Relaxed structures from a DFT study of these cases:
- a full inhibitor layer of aniline (bound by aniline → C6H6N* + H*, opening a bond of the surface) on Si(100)-(2×1), with one H on each dimer atom
- an inhibitor layer of aniline (bound by aniline → C6H6N* + H*, opening a bond of the surface) on Si(100)-(2×1), with one H on each dimer atom

They can include metastable forms and reference structures, such as a clean host or a free molecule. Learned potentials proposed many of the starting structures, and made any amorphous part.

A slab (C18H45N3Si56), relaxed in r2SCAN+rVV10 with the first 32 atoms held:
122
Lattice="10.8715 0 0 0 10.8715 0 0 0 30" pbc="T T F"
H 0.806 0.806 6.005
H 6.239 0.804 6
H 1.912 1.912 6.005
H 7.35 1.914 6
H 3.524 3.524 6.005
H 8.957 3.522 6
H 4.63 4.63 6.005
H 10.068 4.632 6
H 0.804 6.239 6
H 6.242 6.242 6.005
H 7.348 7.348 6.005
H 1.914 7.35 6
H 3.522 8.957 6
H 8.959 8.959 6.005
H 4.632 10.068 6
H 10.066 10.066 6.005
Si 0 0 6.928
Si 5.436 0 6.928
Si 2.718 2.718 6.928
Si 8.154 2.718 6.928
Si 0 5.436 6.928
Si 5.436 5.436 6.928
Si 2.718 8.154 6.928
Si 8.154 8.154 6.928
Si 4.077 1.359 8.287
Si 9.513 1.359 8.287
Si 1.359 4.077 8.287
Si 6.795 4.077 8.287
Si 4.077 6.795 8.287
Si 9.513 6.795 8.287
Si 1.359 9.513 8.287
Si 6.795 9.513 8.287
Si 2.711 0.006 9.639
Si 5.457 2.714 9.647
Si 10.863 2.726 9.634
Si 2.722 5.446 9.644
Si 8.144 5.44 9.647
Si 0.007 8.135 9.645
Si 5.431 8.158 9.641
Si 8.142 10.87 9.648
Si 1.348 1.371 10.983
Si 6.803 1.359 11.039
Si 4.117 4.107 10.977
Si 9.504 4.077 10.999
Si 1.367 6.788 11.031
Si 6.781 6.801 11.006
Si 4.072 9.519 10.994
Si 9.489 9.477 10.974
Si 2.764 2.739 12.284
Si 10.842 10.842 12.287
Si 8.201 2.704 12.399
Si 0.012 5.389 12.372
Si 5.45 5.45 12.393
Si 8.158 8.117 12.372
Si 2.738 8.166 12.378
Si 5.422 10.855 12.378
Si 9.563 1.296 13.744
Si 4.026 1.357 13.7
Si 1.385 3.988 13.706
Si 6.811 4.066 13.735
Si 9.525 6.748 13.725
Si 6.797 9.488 13.714
Si 1.355 9.562 13.679
Si 4.056 6.782 13.76
Si 2.213 0.491 14.933
Si 10.642 8.409 14.937
Si 7.897 0.214 15.028
Si 0.506 2.193 14.959
Si 5.183 2.935 14.972
Si 2.397 5.647 15.011
Si 5.272 8.322 15.046
H 9.58 9.454 15.02
H 6.89 1.308 15.13
H 4.166 4.017 15.122
Si 8.39 5.171 15.062
H 1.341 6.696 15.092
H 9.418 4.122 15.318
H 4.327 9.346 15.57
H 5.934 7.708 16.227
H 2.585 0.114 16.331
H 0.143 8.138 16.349
H 5.507 2.547 16.373
H 0.207 2.595 16.362
N 7.83 5.738 16.609
N 2.715 5.211 16.676
H 6.877 6.07 16.67
N 8.226 10.627 16.681
H 2.926 4.236 16.841
H 8.536 9.671 16.814
H 2.359 7.837 16.921
H 10.367 5.068 17.148
H 7.496 2.233 17.286
C 8.924 0.643 17.522
C 8.678 6.356 17.54
C 3.382 6.055 17.568
C 3.109 7.428 17.589
C 8.431 1.933 17.744
C 9.991 5.905 17.725
H 10.508 10.132 17.971
C 10.119 0.258 18.14
H 7.204 7.785 18.185
C 8.219 7.428 18.317
H 4.551 4.48 18.455
C 4.327 5.542 18.467
C 3.768 8.26 18.483
H 3.544 9.321 18.478
C 9.119 2.813 18.566
H 8.718 3.805 18.732
C 10.809 6.503 18.673
H 0.947 6.132 18.804
C 10.799 1.147 18.964
C 10.31 2.432 19.175
C 9.049 8.02 19.259
H 0.851 0.831 19.435
C 4.973 6.382 19.362
C 10.35 7.564 19.444
C 4.701 7.748 19.376
H 10.843 3.128 19.812
H 8.674 8.852 19.845
H 5.705 5.969 20.046
H 5.213 8.401 20.071
H 0.125 8.028 20.179
